Relaxed crystal structures

NdHf2F11 (Ibam), relaxed in r2SCAN:
{"group": "Ibam", "cell": {"a": 7.741, "b": 10.012, "c": 10.927}, "sites": [["Nd", "4a", 0, 0, 0.25], ["Hf", "8j", 0.1333, 0.3193, 0], ["F", "4d", 0.5, 0, 0], ["F", "8j", 0.1304, 0.7191, 0], ["F", "16k", 0.1023, 0.1857, 0.137], ["F", "16k", 0.2351, 0.0761, 0.371]]}

TlCaHfF7 (Cmcm), relaxed in r2SCAN:
{"group": "Cmcm", "cell": {"a": 6.876, "b": 11.097, "c": 8.507}, "sites": [["Tl", "4a", 0, 0, 0], ["Ca", "4c", 0, 0.3101, 0.25], ["Hf", "4c", 0, 0.6952, 0.25], ["F", "4c", 0, 0.5126, 0.25], ["F", "8f", 0, 0.2955, 0.5142], ["F", "8g", 0.1751, 0.8499, 0.25], ["F", "8g", 0.2078, 0.1435, 0.25]]}

BaHfF6 (Cmme), relaxed in r2SCAN:
{"group": "Cmme", "cell": {"a": 7.578, "b": 11.487, "c": 5.459}, "sites": [["Ba", "4g", 0, 0.25, 0.4375], ["Hf", "4a", 0.25, 0, 0], ["F", "8m", 0, 0.0656, 0.1571], ["F", "16o", 0.1922, 0.1259, 0.7525]]}
